Crystal record: Mg2Co2CuO5 (Amm2)

This crystal was derived from Ca2Cu3O5 (Cmmm; itself a constructed crystal) by replacing 66.7% of the Cu by Co in an ordered pattern, then replacing Ca by Mg.

Method
We optimised the atoms and lattice with plane-wave r2SCAN in VASP, keeping the symmetry. For comparison we relaxed it with PBEsol (VASP).

Computing times, on virtual CPUs of a shared Intel Xeon server
Method | k-points | One run
r2SCAN (VASP) | 11×9×9 | 7.4 min on 16 CPUs
PBEsol (VASP) | 11×9×9 | 3 min on 8 CPUs
One run is the wall time to compute the 10-atom cell from scratch, at fixed geometry with those k-points, plus any analysis of its bands, orbitals and charges, which differs between methods.

A machine-learned potential finds that this structure, once disturbed, distorts and gains at least 272 meV per atom. r2SCAN tends to overstate a metal's moments. r2SCAN often misses the gap of magnetic compounds like this one. The density of states is a broadened average over interpolated bands, and can be 20% or more from the value at the Fermi level itself. Bulk Mg2Co2CuO5 was computed with parallel spins. At its relaxed geometry under PBEsol, one antiparallel start ends about 140 meV per magnetic atom higher, and no other order was tried. That test may not hold for r2SCAN, which finds much larger moments. A review of the runs doubts the density of states from r2SCAN (VASP), as the average over energy may be far from the value at the Fermi level itself, and can even change the other way.

Structure
The crystal is orthorhombic (Amm2). Its primitive cell in extended XYZ format, in Å:
10
Lattice="0 -2.8557 0 -4.0397 0 0 -2.0198 0 -8.7992" pbc="T T T"
O -4.04 -1.428 -0.007
O -4.04 -1.428 -3.355
O -2.02 -1.428 -5.509
O -4.04 -1.428 -7.013
O -2.02 -1.428 -1.742
Mg -4.04 0 -1.736
Mg -2.02 0 -7.038
Co -4.04 -1.428 -8.783
Co -4.04 -1.428 -5.234
Cu -2.02 -1.428 -3.579

Properties
Method | Formation energy (eV/atom) | Spin moment per atom (μB) | Volume per atom (Å³) | Density of states at E_F (states/eV per atom)
r2SCAN | −1.481 | 0.47 | 10.15 | 0.31
PBEsol | −1.338 | 0.37 | 9.82 | 0.65

It has no band gap in r2SCAN, and the states at the Fermi level are mainly Co d. PBEsol+DMFT in the program w2dynamics has no result, as it moved more charge than its fixed density allows.

Stability
At 0 K, the machine-learned potential PET-OMat-S finds it unstable, with imaginary vibration at the zone centre (down to 227i cm⁻¹).